Relaxed surfaces of MoSbIn31Sn16Te15 (P1)

Miller indices refer to the conventional cell with roughly a = 13.1 Å, b = 13.1 Å, c = 13.2 Å, alpha = 90.0°, beta = 90.1°, gamma = 90.0°. A slab's termination, or an adsorbate's site, needn't be the most stable one. Unless it was free, the lattice is the bulk crystal's, which may come from another functional.

A (001) slab (62 In, 2 Mo, 2 Sb, 32 Sn and 30 Te atoms), relaxed in r2SCAN+rVV10 with the first 88 atoms held:
128
Lattice="13.1067 0 0 0.016 13.0983 0 0 0 41.1744" pbc="T T F"
Te 6.56 1.621 12.248
Te 0.008 1.628 12.267
Sn 3.272 4.899 12.275
Sn 9.851 4.892 12.311
Te 6.554 8.161 12.289
Te 13.086 8.222 12.327
Sn 3.244 11.442 12.315
Sn 9.816 11.452 12.295
In 4.943 3.4 13.914
In 1.658 6.438 13.933
In 4.925 9.943 13.943
In 11.466 3.335 13.967
In 8.191 6.392 13.961
In 11.478 10.044 14.023
In 1.617 12.975 13.985
In 8.271 13.033 13.977
Sn 13.086 4.933 15.549
Sn 6.576 11.483 15.548
Te 3.29 1.635 15.587
Sb 9.952 1.562 15.624
Sn 6.58 4.85 15.632
Te 3.266 8.204 15.616
Te 9.83 8.189 15.601
Sn 13.011 11.656 15.781
In 8.181 3.163 17.197
In 1.463 3.257 17.197
In 8.037 9.821 17.221
In 5.072 13.081 17.25
In 5.037 6.513 17.255
In 11.581 6.527 17.252
In 1.479 9.859 17.269
Mo 11.268 13.038 17.302
Sn 13.002 1.449 18.686
Sn 6.553 1.658 18.88
Te 3.239 4.866 18.901
Te 9.818 4.888 18.906
Sn 6.545 8.177 18.913
Sn 13.105 8.16 18.899
Te 3.3 11.445 18.914
Te 9.845 11.446 18.94
In 1.59 0.124 20.497
In 11.469 3.037 20.464
In 8.12 0.154 20.615
In 4.906 3.119 20.562
In 1.628 6.647 20.567
In 8.188 6.652 20.56
In 11.509 9.644 20.608
In 4.908 9.668 20.595
Sn 3.224 1.624 22.194
Sn 9.838 1.626 22.228
Te 6.537 4.898 22.223
Te 13.063 4.859 22.176
Sn 3.25 8.162 22.239
Sn 9.813 8.154 22.236
Te 13.108 11.462 22.22
Te 6.529 11.438 22.269
In 1.738 3.268 23.865
In 8.326 3.273 23.882
In 4.766 6.524 23.891
In 11.331 6.52 23.904
In 1.737 9.8 23.9
In 8.316 9.785 23.911
In 4.721 13.084 23.904
In 11.319 13.066 23.905
Te 6.542 1.608 25.518
Te 13.097 1.615 25.537
Sn 3.254 4.886 25.544
Sn 9.833 4.879 25.58
Te 6.535 8.148 25.559
Te 13.067 8.209 25.597
Sn 3.225 11.429 25.585
Sn 9.798 11.439 25.565
In 11.448 3.322 27.237
In 4.924 3.387 27.183
In 1.64 6.425 27.202
In 8.173 6.379 27.23
In 4.907 9.93 27.213
In 8.253 13.02 27.247
In 11.46 10.031 27.293
In 1.598 12.962 27.255
Sn 13.067 4.92 28.819
Sn 6.558 11.47 28.818
Sb 9.934 1.549 28.894
Te 3.272 1.622 28.857
Sn 6.562 4.837 28.902
Te 3.248 8.191 28.886
Te 9.812 8.176 28.87
Sn 12.993 11.643 29.051
In 13.098 9.301 7.652
In 7.641 7.503 8.202
In 5.212 9.09 8.316
Sn 2.699 7.857 8.592
Sn 10.228 8.507 8.673
Te 6.299 4.992 8.883
Sn 2.692 1.071 8.985
Te 12.498 4.368 9.033
Te 6.643 11.487 9.013
Te 0.538 12.12 9.033
Sn 10.415 2.518 9.585
In 1.662 3.28 10.537
In 11.18 6.608 10.543
In 7.972 3.649 10.627
In 4.575 6.672 10.556
In 1.867 9.794 10.555
In 8.424 9.783 10.566
In 4.813 12.966 10.585
In 11.437 13.081 10.631
In 5.147 0.061 30.473
In 7.999 3.133 30.5
In 1.535 3.318 30.458
In 1.367 9.738 30.523
In 11.694 6.616 30.596
In 5.155 6.655 30.574
In 8.006 9.745 30.632
Mo 11.255 12.991 30.759
Sn 0.509 0.716 31.511
In 8.647 0.047 31.816
In 10.967 2.377 31.772
Te 3.691 10.99 31.962
Te 3.344 4.763 32.141
Te 10.577 10.689 32.059
Te 9.864 4.833 32.174
Sn 6.427 1.643 32.458
Sn 12.7 8.538 32.502
Sn 5.801 8.807 32.515
In 2.649 7.727 32.969
In 3.099 0.57 33.21
In 4.585 3.076 34.476

A (001) slab (62 In, 2 Mo, 2 Sb, 32 Sn and 30 Te atoms, net moment 2 μB), relaxed in r2SCAN+rVV10 with the first 80 atoms held:
128
Lattice="13.1067 0 0 0.016 13.0983 0 0 0 39.5954" pbc="T T F"
Te 6.56 1.621 12.344
Te 0.008 1.628 12.363
Sn 3.272 4.899 12.371
Sn 9.851 4.892 12.407
Te 6.554 8.161 12.385
Te 13.086 8.222 12.423
Sn 3.244 11.442 12.411
Sn 9.816 11.452 12.391
In 4.943 3.4 14.01
In 1.658 6.438 14.029
In 4.925 9.943 14.039
In 11.466 3.335 14.063
In 8.191 6.392 14.057
In 11.478 10.044 14.12
In 1.617 12.975 14.082
In 8.271 13.033 14.073
Sn 13.086 4.933 15.645
Sn 6.576 11.483 15.644
Te 3.29 1.635 15.683
Sb 9.952 1.562 15.72
Sn 6.58 4.85 15.728
Te 3.266 8.204 15.712
Te 9.83 8.189 15.697
Sn 13.011 11.656 15.877
In 8.181 3.163 17.293
In 1.463 3.257 17.293
In 11.581 6.527 17.348
In 8.037 9.821 17.317
In 5.072 13.081 17.346
In 5.037 6.513 17.351
In 1.479 9.859 17.365
Mo 11.268 13.038 17.398
Sn 13.002 1.449 18.782
Sn 6.553 1.658 18.976
Te 3.239 4.866 18.997
Te 9.818 4.888 19.002
Sn 6.545 8.177 19.009
Sn 13.105 8.16 18.995
Te 3.3 11.445 19.01
Te 9.845 11.446 19.036
In 1.59 0.124 20.593
In 11.469 3.037 20.56
In 8.12 0.154 20.711
In 4.906 3.119 20.658
In 1.628 6.647 20.663
In 8.188 6.652 20.656
In 11.509 9.644 20.704
In 4.908 9.668 20.691
Sn 3.224 1.624 22.29
Sn 9.838 1.626 22.324
Te 6.537 4.898 22.319
Te 13.063 4.859 22.272
Sn 3.25 8.162 22.335
Sn 9.813 8.154 22.332
Te 13.108 11.462 22.316
Te 6.529 11.438 22.365
In 1.738 3.268 23.962
In 8.326 3.273 23.978
In 4.766 6.524 23.987
In 11.331 6.52 24
In 1.737 9.8 23.996
In 8.316 9.785 24.007
In 4.721 13.084 24
In 11.319 13.066 24.001
Te 6.542 1.608 25.614
Te 13.097 1.615 25.633
Sn 3.254 4.886 25.64
Sn 9.833 4.879 25.676
Te 6.535 8.148 25.655
Te 13.067 8.209 25.693
Sn 3.225 11.429 25.681
Sn 9.798 11.439 25.661
In 11.448 3.322 27.333
In 4.924 3.387 27.279
In 1.64 6.425 27.298
In 8.173 6.379 27.327
In 4.907 9.93 27.309
In 8.253 13.02 27.343
In 11.46 10.031 27.389
In 1.598 12.962 27.351
In 8.016 6.223 6.739
In 1.483 12.761 6.738
In 12.774 2.122 7.681
In 6.228 8.693 7.712
In 7.692 0.752 8.212
In 1.136 7.316 8.188
In 11.867 8.932 8.239
In 5.322 2.374 8.25
Sn 2.827 1.342 8.85
Sn 10.12 1.899 8.839
Sn 3.556 8.465 8.843
Sn 9.385 7.878 8.867
Te 13.068 4.835 9.096
Te 6.477 4.883 9.13
Te 6.52 11.378 9.142
Te 13.031 11.431 9.129
In 4.637 0.016 10.692
In 11.198 0.052 10.706
In 1.842 3.244 10.687
In 8.395 3.306 10.662
In 4.656 6.609 10.688
In 11.236 6.57 10.689
In 1.808 9.835 10.676
In 8.41 9.77 10.722
Te 3.223 1.726 28.801
Sn 13.017 4.939 28.92
Te 3.374 8.162 28.947
Te 9.89 8.187 28.917
Sb 10.01 1.523 29.045
Sn 6.523 11.5 29.016
Sn 6.636 4.617 29.066
Sn 0.022 11.432 29.16
In 5.18 0.381 30.574
In 1.539 3.408 30.575
In 4.987 6.31 30.626
In 8.134 9.803 30.613
Mo 11.407 12.91 30.61
In 11.532 6.529 30.693
In 1.698 9.801 30.752
In 8.49 3.094 30.894
Sn 0.749 0.697 31.356
Sn 5.844 2.973 31.755
Te 10.03 11.396 32.132
Te 2.924 12.159 32.1
Te 9.348 5.593 32.23
Sn 7.175 7.54 32.152
Te 2.74 5.466 32.254
Sn 0.682 7.563 32.256

A (100) slab (62 In, 2 Mo, 2 Sb, 32 Sn and 30 Te atoms, net moment 2.1 μB), relaxed in r2SCAN+rVV10 with the first 64 atoms held:
128
Lattice="13.1067 0 0 -0.0365 26.5394 0 0 0 29.2052" pbc="T T F"
In 1.646 3.309 12.106
In 8.207 3.302 12.102
In 1.628 16.579 12.106
In 8.188 16.571 12.102
In 5.055 -0.003 12.244
In 4.785 6.632 12.226
In 11.35 6.646 12.23
In 5.037 13.267 12.244
In 11.581 13.264 12.23
In 4.766 19.902 12.226
In 11.331 19.916 12.23
In 11.563 26.534 12.23
In 1.658 9.944 12.322
In 1.64 23.214 12.322
In 8.191 9.973 12.368
In 8.173 23.242 12.368
Sn 13.086 11.563 13.825
Sn 13.067 24.832 13.825
Te 3.257 1.645 13.889
Te 9.836 1.65 13.867
Te 13.081 4.92 13.893
Te 6.555 4.967 13.853
Sn 3.272 8.288 13.863
Sn 9.851 8.324 13.869
Sn 6.58 11.646 13.908
Te 3.239 14.915 13.889
Te 9.818 14.919 13.867
Te 6.537 18.237 13.853
Te 13.063 18.189 13.893
Sn 3.254 21.558 13.863
Sn 9.833 21.594 13.869
Sn 6.562 24.915 13.908
In 4.943 9.928 15.36
In 11.466 9.982 15.425
In 4.924 23.198 15.36
In 11.448 23.252 15.425
In 1.756 6.611 15.482
In 8.344 6.627 15.477
In 1.463 13.212 15.5
In 1.738 19.88 15.482
In 8.326 19.897 15.477
In 1.445 26.482 15.5
In 4.924 3.307 15.634
In 8.181 13.212 15.593
In 4.906 16.577 15.634
In 8.163 26.482 15.593
In 11.487 3.209 15.717
In 11.469 16.479 15.717
Sn 6.571 1.626 17.097
Sn 3.242 4.94 17.127
Sn 9.856 4.974 17.126
Te 0.008 8.284 17.133
Te 6.56 8.265 17.14
Te 3.29 11.603 17.123
Sn 6.553 14.896 17.097
Sn 3.224 18.21 17.127
Sn 9.838 18.244 17.126
Te 6.542 21.535 17.14
Te -0.01 21.553 17.133
Te 3.272 24.873 17.123
Sb 9.952 11.641 17.196
Sb 9.934 24.911 17.196
Sn 13.02 1.433 17.307
Sn 13.002 14.703 17.307
Te 12.895 18.701 7.239
Te 12.937 5.465 7.267
Te 6.322 18.716 7.268
Te 6.221 5.442 7.39
In 11.81 3.739 9.082
In 5.239 16.952 9.075
In 11.765 16.98 9.057
In 5.445 3.505 9.234
In 7.387 25.311 9.191
In 1.355 6.319 9.397
In 7.782 6.405 9.411
In 1.13 12.594 9.425
In 7.704 12.562 9.391
In 1.227 19.64 9.388
In 7.766 19.673 9.406
In 1.13 25.888 9.393
Sn 6.79 1.419 10.5
Sn 13.038 1.701 10.542
Sn 6.502 14.935 10.537
Sn 13.021 14.971 10.539
Sn 3.397 4.86 10.575
Sn 9.842 4.982 10.589
Te 13.018 8.437 10.585
Te 6.402 8.522 10.619
Te 3.465 11.448 10.618
Te 10.014 11.417 10.613
Sn 3.284 18.214 10.573
Sn 9.826 18.24 10.58
Te 12.938 21.742 10.581
Te 6.37 21.772 10.605
Te 3.439 24.704 10.621
Te 9.932 24.739 10.64
In 2.009 2.821 18.447
In 8.609 2.872 18.48
In 2 16.086 18.455
In 8.577 16.159 18.465
In 4.343 7.032 18.646
In 10.87 7.12 18.677
In 4.329 20.326 18.657
In 10.894 20.381 18.677
In 5.183 13.088 18.834
Mo 11.325 13.232 18.832
In 5.177 26.36 18.837
Mo 11.352 26.484 18.824
In 1.839 9.788 18.932
In 8.089 10.005 18.958
In 1.809 23.141 18.992
In 8.116 23.262 18.981
Sn 0.645 12.384 19.49
Sn 0.578 25.688 19.749
In 11.197 23.978 19.97
In 11.053 10.774 20.083
Te 2.885 0.946 20.344
Te 9.923 1.273 20.444
Te 2.769 14.128 20.37
Te 9.624 14.309 20.41
In 5.057 10.052 20.652
In 5.002 23.327 20.748
Sn 6.995 12.003 20.787
Sn 6.976 25.235 20.777
Sn 3.041 8.115 20.916
Sn 9.734 8.434 20.891
Sn 2.99 21.371 20.907
Sn 9.806 21.714 20.882
